Relaxed point defects in In12Ga4Ir2O15 (Pnn2)

Each is one defect in a periodic cell, named by the atoms that it adds and removes. Nearby atoms may have rearranged, and its site needn't be the most stable one. Unless it was free, the lattice is the bulk crystal's, which may come from another functional.

O in place of one Ir atom (Ga16In48Ir7O61, charge -5), loosely relaxed in r2SCAN:
132
Lattice="-6.834 0 7.4884 6.834 0 7.4884 0 19.6225 0" pbc="T T T"
In 0.163 7.436 1.636
O 1.485 11.025 1.654
In -0.204 12.363 1.677
In -0.138 17.264 1.842
In 0.183 2.541 1.935
O 1.542 13.776 2.04
O -1.602 5.837 2.131
O 1.742 1.243 2.424
O -0.077 18.918 3.316
In -1.837 14.571 3.59
Ga 1.534 14.727 3.646
O 3.135 15.691 3.612
Ga -1.964 19.149 3.636
O -2.384 1.316 3.714
O -3.215 3.868 3.672
Ga -1.624 4.851 3.716
In 1.754 5.012 3.732
Ir 1.773 7.694 3.699
In -3.338 9.764 3.672
In 0.233 9.986 3.704
Ir -1.817 11.887 3.654
O 0.012 15.866 3.698
O 3.006 18.47 3.656
O -0.093 3.749 3.76
Ga 1.531 19.566 3.965
O 1.783 1.426 5.102
O 1.549 13.689 5.174
O -1.632 5.86 5.271
In -3.31 2.37 5.413
In -3.657 17.05 5.352
O -1.877 18.286 5.361
O 4.919 18.352 5.442
In 3.63 2.365 5.473
In -3.35 7.174 5.537
In 3.523 7.162 5.552
O 1.489 11.002 5.639
In -3.578 12.305 5.585
In 3.25 12.288 5.575
In -0.204 12.387 5.643
In 3.14 17.086 5.575
In 0.13 2.537 5.717
In 0.093 7.403 5.701
O -2.052 15.46 5.719
O 1.263 18.435 5.66
O -5.054 4.076 5.786
In -0.259 16.951 5.78
O 1.791 4.056 5.853
O -1.759 8.514 5.983
O 5.113 8.507 5.975
Ga 4.987 14.708 7.342
In 1.599 15.195 7.267
In -6.305 0.216 7.36
Ir -1.757 2.249 7.448
Ga -5.063 4.899 7.445
Ga 1.763 4.955 7.442
O -6.625 5.991 7.43
O 0.174 5.984 7.436
O -3.568 6.11 7.434
O 3.326 6.078 7.448
O 1.081 8.421 7.395
O -5.74 8.461 7.397
Ga -1.853 9.718 7.395
Ga 5.002 9.707 7.392
Ga -5.377 10.248 7.388
Ga 1.464 10.204 7.383
O 3.419 10.645 7.386
O -3.413 10.702 7.4
O -0.463 10.906 7.384
O 6.358 10.939 7.387
O -3.437 13.536 7.428
O 3.574 13.462 7.372
O -0.409 13.6 7.397
O 6.584 13.641 7.416
Ga -1.908 14.711 7.409
In -5.251 14.874 7.431
Ir -5.18 17.487 7.391
In -2.777 19.382 7.408
Ir 5.349 2.196 7.481
In -1.696 4.793 7.479
In 5.209 4.779 7.508
In 4.169 19.419 7.492
In 1.247 19.446 7.589
O -1.734 8.512 8.805
O 5.138 8.497 8.799
O 1.783 4.016 9.01
O -1.866 15.62 9.012
O 5.013 15.562 8.983
O -5.068 4.065 9.088
In 0.122 7.434 9.118
O 1.49 10.965 9.137
In -0.182 12.373 9.146
In -0.095 17.302 9.14
In 0.13 2.429 9.189
In -3.58 12.252 9.219
In 3.252 12.256 9.183
In 3.117 16.947 9.178
In -3.329 7.209 9.312
In 3.549 7.199 9.321
In -3.62 17.092 9.422
O 4.789 18.262 9.4
O -1.912 18.402 9.422
In -3.276 2.275 9.542
In 3.591 2.337 9.465
O -1.644 5.861 9.601
O 1.569 13.606 9.654
O 1.729 1.591 10.23
O 0.067 15.887 11.035
O -0.106 3.783 11.133
In 1.745 5.018 11.071
Ir 1.769 7.695 11.145
In 0.23 9.988 11.113
Ir -1.809 11.886 11.136
In -1.793 14.596 11.098
Ga 1.529 14.701 11.121
O 3.115 15.716 11.078
O 2.898 18.487 11.149
O -3.218 3.852 11.228
Ga -1.646 4.864 11.164
In -3.312 9.746 11.213
O 0.014 18.765 11.223
Ga -1.945 19.174 11.188
Ga 1.572 0.111 11.332
O -2.225 1.365 11.254
O -1.611 5.83 12.757
O 1.562 13.807 12.766
O 1.622 1.193 12.889
In -0.123 17.166 12.943
In 0.093 2.709 13.006
O 1.494 11.052 13.137
In -0.2 12.402 13.112
In 0.131 7.402 13.182
O -1.576 15.469 13.177

O in place of one Ir atom (Ga16In48Ir7O61, charge +2, atomic moments summing to 0.7 μB), loosely relaxed in r2SCAN:
132
Lattice="-6.834 0 7.4884 6.834 0 7.4884 0 19.6225 0" pbc="T T T"
In 0.172 7.446 1.633
O 1.484 11.053 1.679
In -0.216 12.407 1.652
In -0.181 17.148 1.783
In 0.091 2.77 1.861
O 1.568 13.798 2.005
O 1.64 1.255 2.087
O -1.6 5.831 2.072
O -0.071 18.756 3.45
Ga 1.541 0.1 3.559
O -2.443 1.338 3.595
O -3.215 3.871 3.633
In 0.293 10.015 3.623
In -1.792 14.55 3.649
Ga 1.53 14.676 3.634
O 3.112 15.716 3.619
O 0.038 15.845 3.586
Ga -2.033 19.193 3.574
O -0.093 3.786 3.737
Ga -1.639 4.916 3.679
In 1.776 5.08 3.729
Ir 1.801 7.729 3.679
In -3.221 9.72 3.745
Ir -1.798 11.915 3.669
O 2.914 18.471 3.654
O 1.697 1.282 4.981
In -3.268 2.441 5.322
O -1.632 5.822 5.289
O 1.585 13.842 5.304
In -0.042 17.26 5.337
O -1.901 18.391 5.311
In 3.547 2.409 5.395
In -3.566 17.013 5.423
In 3.028 16.991 5.379
In 3.543 7.231 5.539
In 0.142 2.57 5.591
In -3.327 7.194 5.556
In 3.316 12.163 5.616
In -3.555 12.256 5.627
O 4.683 18.368 5.585
In 0.119 7.466 5.694
O 1.5 11.066 5.699
In -0.207 12.347 5.658
O 4.95 15.664 5.723
O -4.998 4.026 5.793
O 1.822 3.967 5.838
O -1.752 15.694 5.798
O 5.148 8.538 5.978
O -1.754 8.554 5.979
In -3.201 19.484 7.277
Ir -1.678 2.116 7.41
Ir 5.304 2.251 7.408
In -1.649 4.79 7.399
Ga -5.042 4.939 7.411
In 5.188 4.871 7.408
Ga 1.789 4.956 7.407
O -6.607 5.983 7.409
O 0.201 5.955 7.407
O -3.507 6.058 7.416
O 3.32 6.082 7.415
O -5.709 8.467 7.413
O 1.046 8.461 7.411
Ga -1.844 9.734 7.416
Ga 5.036 9.713 7.407
Ga 1.469 10.231 7.419
Ga -5.356 10.255 7.42
O 3.448 10.661 7.419
O -3.393 10.765 7.423
O -0.489 10.984 7.416
O 6.361 10.996 7.416
O 3.493 13.468 7.415
O -3.352 13.638 7.421
O -0.287 13.728 7.414
O 6.464 13.793 7.411
In 1.638 14.577 7.413
Ga -1.859 14.794 7.415
Ga 4.824 14.848 7.406
In -5.258 14.865 7.419
O 2.886 16.238 7.408
Ir -5.182 17.535 7.409
In 4.437 19.493 7.396
In -6.247 0.315 7.509
In -0.16 19.56 7.681
O -1.74 8.536 8.833
O 5.159 8.525 8.825
O -5.007 4.028 9.032
O 1.811 3.972 8.988
O -1.74 15.696 9.035
In 0.129 7.453 9.124
O 1.497 11.057 9.142
O 4.964 15.655 9.095
In 3.316 12.155 9.215
In -3.559 12.26 9.214
In -0.209 12.346 9.174
O 4.702 18.364 9.216
In 0.095 2.654 9.255
In -3.314 7.187 9.285
In 3.553 7.232 9.294
In 3.502 2.398 9.386
In 3.071 16.958 9.429
In -3.53 17.071 9.365
In -3.295 2.417 9.463
O -1.62 5.814 9.538
O 1.584 13.824 9.52
In -0.023 17.173 9.517
O -1.826 18.409 9.475
O 1.611 1.221 9.72
O -0.089 3.788 11.117
In 1.778 5.087 11.125
Ir 1.801 7.73 11.145
In -3.221 9.721 11.102
O 2.881 18.438 11.108
Ga 1.536 0.097 11.213
O -2.376 1.358 11.182
O -3.216 3.868 11.167
Ga -1.641 4.914 11.152
In 0.293 10.013 11.198
Ir -1.792 11.918 11.164
In -1.818 14.553 11.198
Ga 1.534 14.641 11.194
O 3.117 15.68 11.188
Ga -2.006 19.203 11.222
O 0.046 15.818 11.254
O -0.065 18.735 11.378
O 1.697 1.283 12.638
O -1.608 5.833 12.755
O 1.577 13.787 12.832
In 0.128 2.713 12.981
In -0.194 17.164 13.047
In 0.165 7.454 13.189
O 1.49 11.047 13.157
In -0.211 12.399 13.179

O in place of one Ir atom (Ga16In48Ir7O61, charge -2, atomic moments summing to 0.7 μB), loosely relaxed in r2SCAN:
132
Lattice="-6.834 0 7.4884 6.834 0 7.4884 0 19.6225 0" pbc="T T T"
In 0.143 7.437 1.632
In -0.272 12.439 1.646
O 1.431 11.069 1.662
In 0.119 2.715 1.848
In -0.156 17.188 1.839
O 1.52 13.801 2.025
O -1.614 5.825 2.089
O 1.674 1.309 2.203
Ga 1.592 0.102 3.612
O -2.337 1.354 3.65
O -3.223 3.866 3.639
In 0.227 10.012 3.624
O 3.112 15.71 3.643
O 2.953 18.485 3.641
O 0.015 18.755 3.579
O -0.091 3.763 3.736
Ga -1.632 4.874 3.689
In 1.751 5.05 3.735
Ir 1.771 7.719 3.674
In -3.308 9.754 3.673
Ir -1.845 11.917 3.663
In -1.806 14.585 3.664
Ga 1.526 14.693 3.656
O 0.05 15.865 3.674
Ga -1.935 19.195 3.654
O 1.755 1.263 5.057
O -1.635 5.856 5.258
O 1.532 13.793 5.28
In -3.277 2.407 5.364
In 3.591 2.388 5.402
In -3.583 17.057 5.443
In 3.143 17.062 5.415
O -1.855 18.348 5.374
In -3.338 7.195 5.524
In 3.524 7.193 5.531
In -0.029 17.192 5.484
O 4.84 18.392 5.472
In -3.612 12.283 5.602
In -0.239 12.344 5.649
In 3.242 12.267 5.626
In 0.138 2.491 5.656
In 0.104 7.453 5.696
O 1.473 11.044 5.67
O 5.049 15.628 5.674
O 1.815 3.979 5.831
O -5.044 4.095 5.775
O -1.832 15.634 5.788
O -1.766 8.547 5.969
O 5.106 8.531 5.985
In -6.363 0.226 7.423
Ir -1.716 2.234 7.414
Ir 5.321 2.206 7.411
In -1.675 4.815 7.418
In 5.189 4.816 7.415
Ga 1.769 4.932 7.414
Ga -5.053 4.957 7.412
O -6.637 6.003 7.409
O 0.201 5.979 7.409
O -3.547 6.13 7.416
O 3.314 6.069 7.414
O -5.783 8.491 7.404
O 1.061 8.454 7.403
Ga -1.885 9.725 7.4
Ga 4.986 9.719 7.411
Ga 1.444 10.235 7.406
Ga -5.412 10.275 7.405
O -3.44 10.74 7.41
O 3.408 10.674 7.412
O -0.502 10.926 7.405
O 6.311 10.998 7.406
O 3.385 13.521 7.412
O -3.446 13.599 7.411
O -0.422 13.6 7.409
O 6.404 13.785 7.409
Ga -1.919 14.745 7.41
In 1.454 14.845 7.412
In -5.331 14.889 7.412
Ga 4.734 14.924 7.414
O 3.163 16.213 7.418
Ir -5.2 17.515 7.411
In 1.108 19.163 7.421
In -2.808 19.434 7.412
In 4.07 19.521 7.415
O -1.75 8.533 8.815
O 5.121 8.519 8.821
O 1.814 3.975 8.994
O -5.048 4.092 9.048
O -1.83 15.637 9.031
In 0.114 7.454 9.113
O 1.468 11.043 9.143
In 0.133 2.491 9.175
In -3.609 12.27 9.215
In -0.241 12.344 9.168
In 3.241 12.257 9.195
O 5.054 15.625 9.152
In -3.325 7.208 9.307
In 3.534 7.2 9.297
In -0.035 17.192 9.342
In 3.587 2.382 9.418
In -3.584 17.062 9.383
In 3.149 17.066 9.415
O 4.846 18.393 9.359
In -3.286 2.404 9.457
O 1.529 13.792 9.538
O -1.857 18.351 9.458
O -1.631 5.857 9.569
O 1.749 1.248 9.754
O -0.089 3.76 11.093
Ga -1.627 4.874 11.136
In 1.75 5.05 11.088
Ir 1.77 7.719 11.145
Ga 1.593 0.101 11.213
O -2.342 1.354 11.173
O -3.221 3.87 11.182
In -3.313 9.759 11.186
In 0.225 10.012 11.189
Ir -1.844 11.917 11.157
In -1.806 14.585 11.16
Ga 1.523 14.696 11.159
O 3.109 15.71 11.177
O 0.045 15.868 11.152
O 2.956 18.484 11.188
Ga -1.939 19.197 11.18
O 0.013 18.758 11.258
O 1.688 1.319 12.607
O -1.615 5.827 12.736
O 1.518 13.804 12.792
In 0.129 2.711 12.984
In -0.156 17.192 12.99
In 0.131 7.44 13.181
O 1.433 11.071 13.151
In -0.273 12.438 13.17

O in place of one Ir atom (Ga16In48Ir7O61, charge -4, atomic moments summing to 0.7 μB), loosely relaxed in r2SCAN:
132
Lattice="-6.834 0 7.4884 6.834 0 7.4884 0 19.6225 0" pbc="T T T"
In 0.157 7.415 1.636
O 1.487 11.005 1.672
In -0.221 12.354 1.68
In 0.13 2.708 1.813
In -0.252 17.104 1.812
O 1.562 13.722 1.986
O 1.678 1.265 2.064
O -1.602 5.823 2.095
Ga 1.561 0.084 3.509
O -3.209 3.852 3.647
Ga 1.533 14.682 3.587
O 3.095 15.721 3.584
O -0.022 15.75 3.567
O 2.929 18.504 3.571
O -0.013 18.764 3.571
O -2.339 1.34 3.663
O -0.078 3.775 3.704
Ga -1.631 4.864 3.688
In 1.78 5.04 3.712
Ir 1.781 7.708 3.679
In 0.221 9.983 3.686
Ir -1.821 11.884 3.679
In -1.882 14.566 3.674
Ga -1.982 19.167 3.662
O 1.73 1.353 4.865
O 1.566 13.686 5.139
O -1.621 5.879 5.239
In 3.6 2.34 5.394
In -3.267 2.358 5.392
In -0.005 17.167 5.447
O 4.792 18.291 5.354
O -1.851 18.352 5.378
In -3.32 7.224 5.517
In 3.544 7.183 5.52
In 2.995 17.043 5.484
In -3.611 17.113 5.51
In 0.159 2.55 5.618
In -3.563 12.241 5.626
In 3.244 12.252 5.592
In -0.187 12.382 5.646
In 0.131 7.444 5.696
O 1.489 10.998 5.662
O 1.831 4.016 5.811
O -5.034 4.099 5.772
O -1.804 15.628 5.787
O 4.858 15.551 5.775
O -1.728 8.535 5.988
O 5.132 8.504 5.989
In 1.521 0.13 7.393
In -6.113 0.203 7.412
Ir 5.33 2.196 7.408
Ir -1.667 2.365 7.403
In 5.192 4.797 7.41
In -1.663 4.898 7.408
Ga 1.792 4.934 7.405
Ga -5.034 4.956 7.407
O -6.626 5.99 7.407
O 0.231 5.998 7.405
O 3.326 6.082 7.409
O -3.546 6.159 7.41
O -5.724 8.441 7.409
O 1.071 8.449 7.407
Ga -1.825 9.726 7.408
Ga 4.997 9.694 7.412
Ga -5.37 10.227 7.416
Ga 1.467 10.227 7.415
O 3.42 10.631 7.417
O -3.398 10.704 7.417
O -0.461 10.935 7.412
O 6.356 10.927 7.413
O 3.46 13.422 7.41
O -3.355 13.556 7.413
O -0.341 13.612 7.412
O 6.466 13.649 7.412
Ga -1.841 14.748 7.413
Ga 4.865 14.696 7.41
In -5.272 14.787 7.411
In 1.585 14.993 7.399
Ir -5.337 17.346 7.41
O -0.009 18.213 7.412
In 4.355 19.344 7.417
In -1.849 19.392 7.409
O -1.717 8.526 8.818
O 5.142 8.493 8.82
O 1.832 4.013 9.001
O -5.039 4.098 9.043
O 4.854 15.544 9.048
O -1.792 15.633 9.034
In 0.138 7.44 9.115
In 0.151 2.557 9.198
O 1.486 11 9.165
In -3.561 12.24 9.201
In 3.245 12.252 9.231
In -0.186 12.386 9.18
In -3.312 7.226 9.306
In 3.547 7.187 9.3
In 2.991 17.034 9.337
In -3.608 17.116 9.309
In 3.597 2.339 9.413
In -3.271 2.358 9.415
In -0.001 17.169 9.373
O -1.846 18.354 9.441
O 4.795 18.272 9.47
O -1.615 5.877 9.576
O 1.565 13.69 9.681
O 1.723 1.321 9.895
O -2.327 1.348 11.143
O -0.073 3.772 11.113
Ga -1.625 4.865 11.128
In 1.781 5.04 11.106
Ir 1.78 7.705 11.146
In 3.503 9.764 11.137
In 0.22 9.981 11.134
O -3.205 3.858 11.164
In -3.332 9.762 11.187
Ir -1.819 11.881 11.152
In -1.879 14.567 11.151
Ga 1.527 14.68 11.236
O 3.09 15.718 11.236
O 2.926 18.5 11.239
Ga -1.979 19.174 11.153
Ga 1.564 0.085 11.285
O -0.023 15.753 11.255
O -0.013 18.765 11.255
O 1.686 1.279 12.715
O -1.6 5.827 12.721
O 1.559 13.719 12.836
In 0.135 2.707 13.008
In -0.253 17.117 13.006
In -0.221 12.348 13.147
In 0.15 7.42 13.18
O 1.489 11.002 13.158

O in place of one In atom (Ga16In47Ir8O61, charge +1, atomic moments summing to 1.7 μB), loosely relaxed in r2SCAN:
132
Lattice="-6.834 0 7.4884 6.834 0 7.4884 0 19.6225 0" pbc="T T T"
In 0.16 7.441 1.629
In 0.137 2.578 1.732
O 1.506 11.052 1.666
In -0.184 12.382 1.674
In -0.208 17.251 1.87
O -1.61 5.773 2.037
O 1.579 13.826 2.022
O 1.708 1.342 2.311
In 1.766 5.042 3.635
O -0.005 18.704 3.635
Ga 1.562 0.092 3.665
O -2.345 1.355 3.7
O -0.078 3.743 3.654
O -3.209 3.852 3.675
Ga -1.616 4.863 3.656
Ir 1.809 7.701 3.664
In -3.244 9.732 3.672
In 0.292 9.995 3.67
Ir -1.791 11.918 3.669
In -1.814 14.561 3.673
Ga 1.536 14.689 3.664
O 3.122 15.729 3.664
O 0.033 15.865 3.665
O 2.919 18.459 3.65
Ga -1.978 19.2 3.658
O 1.68 1.22 5.145
In 3.553 2.353 5.324
O -1.591 5.803 5.257
O 1.579 13.803 5.295
In -3.281 2.406 5.399
In -3.616 17.041 5.427
In 3.202 17.059 5.421
O -1.943 18.398 5.412
In 0.115 2.627 5.516
In -3.271 7.187 5.532
In -0.155 17.197 5.471
O 4.861 18.465 5.462
In 3.528 7.167 5.552
In -3.547 12.251 5.619
In 3.287 12.253 5.618
In 0.163 7.424 5.703
O 1.516 11.038 5.668
In -0.179 12.366 5.665
O -5.011 3.998 5.827
O 1.832 3.964 5.808
O -1.863 15.655 5.798
O 4.99 15.68 5.793
O -1.691 8.53 5.977
O 5.107 8.527 5.976
In 0.28 0.154 7.439
Ir -1.584 2.125 7.412
Ir 5.114 2.182 7.414
In -1.635 4.776 7.418
In 5.22 4.802 7.417
Ga -5.017 4.944 7.413
Ga 1.793 4.889 7.414
O 0.225 5.938 7.413
O -6.611 5.954 7.412
O 3.34 6.008 7.419
O -3.479 6.066 7.416
O 1.141 8.438 7.409
O -5.76 8.466 7.41
Ga -1.81 9.717 7.405
Ga 5.019 9.719 7.406
Ga -5.349 10.243 7.418
Ga 1.493 10.231 7.413
O -3.373 10.72 7.418
O 3.459 10.729 7.417
O -0.451 10.963 7.412
O 6.365 10.983 7.413
O -3.375 13.598 7.418
O 3.471 13.602 7.415
O -0.286 13.717 7.416
O 6.558 13.753 7.416
Ga -1.863 14.745 7.418
Ga 4.968 14.769 7.416
In -5.216 14.89 7.418
In 1.607 14.864 7.416
Ir 1.595 17.514 7.417
Ir -5.262 17.645 7.412
O -6.169 19.292 7.379
In -2.935 19.422 7.41
In 3.605 19.461 7.405
O -1.678 8.514 8.816
O 5.125 8.506 8.815
O -5.012 3.998 9
O 1.829 3.962 9.021
O -1.863 15.653 9.037
O 4.992 15.679 9.039
In 0.171 7.424 9.116
O 1.511 11.038 9.157
In -3.545 12.239 9.215
In 3.288 12.243 9.211
In -0.183 12.365 9.166
In 0.099 2.642 9.326
In -3.265 7.2 9.301
In 3.54 7.178 9.287
In -3.285 2.407 9.42
In -3.619 17.046 9.404
In 3.201 17.057 9.411
In -0.154 17.184 9.355
O -1.938 18.393 9.41
O 4.862 18.458 9.363
In 3.539 2.348 9.497
O 1.579 13.803 9.53
O -1.592 5.804 9.572
O 1.655 1.207 9.665
O -2.329 1.36 11.117
O -3.211 3.853 11.15
Ga 1.556 0.089 11.16
O -0.08 3.753 11.182
Ga -1.62 4.87 11.174
In 1.769 5.043 11.192
Ir 1.809 7.703 11.163
In -3.24 9.728 11.197
In 0.289 9.996 11.155
Ir -1.789 11.921 11.162
In -1.817 14.561 11.158
Ga 1.538 14.687 11.159
O 3.124 15.728 11.166
O 0.034 15.862 11.164
O 2.914 18.457 11.176
O -0.007 18.698 11.196
Ga -1.975 19.202 11.161
O 1.707 1.361 12.489
O -1.613 5.778 12.794
O 1.582 13.827 12.804
In -0.212 17.252 12.956
In 0.137 2.579 13.1
In 0.148 7.444 13.191
O 1.511 11.052 13.166
In -0.181 12.383 13.158

O in place of one In atom (Ga16In47Ir8O61, charge +3), loosely relaxed in r2SCAN:
132
Lattice="-6.834 0 7.4884 6.834 0 7.4884 0 19.6225 0" pbc="T T T"
In 0.108 7.458 1.619
O 1.504 11.036 1.68
In -0.189 12.355 1.683
In -0.008 17.113 1.78
In 0.021 2.316 2.044
O 1.608 13.818 2.024
O -1.747 5.715 2.053
O 1.775 1.289 2.446
O -1.741 1.423 3.043
Ga -1.738 19.229 3.448
O 0.178 18.638 3.538
In 1.657 5.054 3.637
O -3.317 3.746 3.68
O -0.167 3.753 3.689
Ga -1.746 4.84 3.678
Ir 1.736 7.689 3.665
In -3.267 9.723 3.744
In 0.275 10.016 3.687
Ir -1.799 11.906 3.678
In -1.769 14.554 3.685
Ga 1.593 14.684 3.667
O 0.083 15.839 3.655
O 3.169 15.756 3.685
Ga 1.681 0.049 3.81
O 3.158 18.583 3.857
O -1.778 18.496 5.236
O 1.656 1.253 5.252
O -1.73 5.756 5.281
O 1.6 13.81 5.305
In -3.494 17.183 5.308
In -0.071 17.197 5.422
In -3.452 2.525 5.527
In 3.398 2.51 5.489
In 3.467 7.206 5.533
In 3.318 16.98 5.47
In 0.024 2.648 5.552
In -3.392 7.173 5.576
In 3.278 12.231 5.614
In -3.547 12.261 5.631
In 0.072 7.469 5.695
O 1.487 11.035 5.664
In -0.19 12.388 5.674
O 5.064 18.378 5.663
O -5.227 3.878 5.842
O 1.722 4.011 5.833
O 5.055 15.619 5.801
O -1.8 15.727 5.79
O -1.802 8.519 5.989
O 5.07 8.505 5.997
In 0.294 0.134 7.425
Ir -1.681 2.109 7.411
Ir 5.214 2.174 7.412
In -1.721 4.796 7.416
In 5.048 4.838 7.416
Ga -5.219 4.878 7.408
Ga 1.683 4.995 7.415
O -6.759 5.944 7.409
O -3.645 5.965 7.416
O 0.102 5.983 7.411
O 3.225 6.088 7.419
O -5.711 8.429 7.41
O 1.037 8.458 7.406
Ga -1.85 9.73 7.413
Ga 4.981 9.717 7.416
Ga -5.362 10.233 7.42
Ga 1.453 10.239 7.414
O 3.426 10.721 7.42
O -3.397 10.758 7.423
O 6.363 10.938 7.417
O -0.489 10.975 7.415
O -3.334 13.648 7.421
O 3.473 13.58 7.42
O 6.582 13.695 7.419
O -0.28 13.754 7.418
Ga 4.992 14.703 7.421
In -5.197 14.823 7.424
Ga -1.842 14.827 7.42
In 1.628 14.849 7.421
Ir -4.985 17.435 7.418
Ir 1.672 17.524 7.42
In 3.93 19.213 7.418
In -2.912 19.348 7.409
O -1.783 8.492 8.806
O 5.087 8.49 8.813
O -5.236 3.881 8.978
O 1.718 4.009 8.998
O 5.057 15.62 9.039
O -1.797 15.733 9.047
In 0.09 7.466 9.122
O 1.482 11.034 9.165
In 3.274 12.223 9.225
In -3.547 12.252 9.208
In -0.193 12.389 9.161
O 5.068 18.38 9.172
In -3.472 2.525 9.283
In 3.395 2.507 9.335
In 0.014 2.651 9.282
In -3.378 7.175 9.264
In 3.481 7.213 9.309
In 3.32 16.978 9.367
In -0.072 17.197 9.412
O 1.597 13.81 9.532
In -3.49 17.19 9.528
O 1.646 1.247 9.565
O -1.731 5.744 9.552
O -1.774 18.504 9.6
Ga 1.684 0.043 11.01
O 3.159 18.576 10.976
O -3.322 3.739 11.142
O -0.166 3.751 11.145
In -3.271 9.723 11.125
In 0.275 10.021 11.138
Ga -1.748 4.833 11.157
In 1.657 5.056 11.187
Ir 1.733 7.695 11.169
Ir -1.804 11.909 11.154
In -1.769 14.555 11.156
Ga 1.589 14.682 11.171
O 0.081 15.84 11.181
O 3.167 15.752 11.151
O 0.179 18.64 11.301
Ga -1.739 19.232 11.39
O -1.727 1.424 11.806
O 1.796 1.293 12.365
In 0.042 2.312 12.786
O -1.756 5.713 12.779
O 1.607 13.819 12.816
In -0.01 17.116 13.055
In 0.094 7.467 13.201
O 1.51 11.036 13.158
In -0.185 12.354 13.154
O -0.021 1.205 14.886

O in place of one In atom (Ga16In47Ir8O61, charge -1), loosely relaxed in r2SCAN:
132
Lattice="-6.834 0 7.4884 6.834 0 7.4884 0 19.6225 0" pbc="T T T"
In 0.137 7.41 1.661
O 1.496 11.051 1.671
In -0.186 12.391 1.669
In 0.075 2.678 1.94
In -0.066 17.207 1.888
O 1.582 13.81 2.028
O -1.642 5.841 2.109
O 1.679 1.349 2.42
O -2.463 1.336 3.62
O 3.17 15.71 3.618
O 2.972 18.479 3.621
O -3.23 3.871 3.665
O -0.105 3.851 3.674
Ga -1.628 4.877 3.714
Ir 1.773 7.721 3.705
In -3.269 9.745 3.707
In 0.257 9.983 3.652
Ir -1.791 11.918 3.666
In -1.754 14.568 3.674
Ga 1.576 14.689 3.666
O 0.089 15.872 3.672
O 0.047 18.758 3.72
Ga -1.93 19.221 3.65
Ga 1.621 0.14 3.83
In 1.683 5.027 3.873
In -3.363 2.385 5.336
O -1.674 5.845 5.307
O 1.601 13.77 5.275
In -3.648 17.017 5.343
In 3.286 17.034 5.349
O -1.989 18.343 5.344
O 1.878 1.084 5.407
In 3.512 2.464 5.447
In -0.129 17.254 5.52
In -3.357 7.219 5.566
In 3.506 7.182 5.578
In 3.302 12.243 5.614
In -3.55 12.276 5.609
In 0.097 7.44 5.719
O 1.52 11.047 5.702
In -0.18 12.351 5.656
O 5.071 15.645 5.742
O -5.085 4.032 5.793
O 2.027 4.082 5.841
O -1.83 15.637 5.763
O -1.759 8.56 5.98
O 5.094 8.554 5.974
O -0.895 0.541 6.948
In 1.097 0.222 7.242
In -2.941 19.329 7.282
In 4.049 19.333 7.336
Ir 5.292 2.119 7.431
Ir -1.788 2.245 7.449
In -1.72 4.831 7.39
Ga -5.082 4.924 7.417
Ga 1.791 4.941 7.412
O 0.184 5.942 7.422
O -6.655 5.978 7.432
O -3.583 6.116 7.43
O -5.759 8.469 7.426
O 1.054 8.45 7.427
Ga -1.842 9.726 7.426
Ga 5.02 9.722 7.417
Ga -5.36 10.247 7.42
Ga 1.477 10.225 7.424
O 3.453 10.715 7.429
O -3.39 10.75 7.425
O -0.475 10.959 7.414
O 6.363 10.986 7.407
O -3.365 13.608 7.408
O 3.525 13.571 7.4
O -0.289 13.694 7.4
O 6.581 13.722 7.396
Ga -1.848 14.763 7.395
In 1.637 14.801 7.393
Ga 5.005 14.777 7.384
In -5.217 14.887 7.4
Ir 1.764 17.37 7.371
Ir -5.186 17.549 7.379
In -6.469 0.202 7.529
In 5.18 4.781 7.457
O 3.334 6.102 7.468
O -1.749 8.523 8.831
O 5.133 8.537 8.838
O -5.055 4.011 9.01
O 1.834 4.021 9.033
O 5.083 15.63 9.033
O -1.815 15.684 9.006
In 0.109 7.421 9.135
In 0.068 2.749 9.227
O 1.505 11.031 9.157
In 3.296 12.23 9.205
In -3.556 12.253 9.213
In -0.186 12.36 9.153
In -0.124 17.284 9.216
O 1.623 1.196 9.335
In -3.347 7.191 9.323
In 3.536 7.216 9.324
O -1.944 18.493 9.273
In 3.546 2.412 9.39
In 3.297 17.021 9.384
In -3.587 17.081 9.378
O 4.981 18.385 9.415
In -3.379 2.519 9.48
O 1.592 13.766 9.505
O -1.633 5.866 9.573
Ga 1.577 0.106 10.909
O -0.001 18.743 11.028
O -2.334 1.427 11.12
O -0.116 3.823 11.134
In 0.251 9.99 11.149
Ir -1.791 11.922 11.147
In -1.751 14.58 11.121
Ga 1.551 14.688 11.112
O 3.161 15.689 11.12
O 0.081 15.886 11.099
O 2.905 18.462 11.065
Ga -1.957 19.266 11.067
O -3.231 3.914 11.167
Ga -1.662 4.931 11.17
In 1.765 5.069 11.181
Ir 1.768 7.734 11.167
In -3.263 9.731 11.2
O 1.622 1.446 12.178
O -1.62 5.835 12.786
O 1.587 13.817 12.755
O -1.88 18.427 12.827
In -0.085 17.26 12.881
In 0.065 2.624 12.958
In -0.175 12.383 13.137
In 0.115 7.439 13.207
O 1.515 11.058 13.17
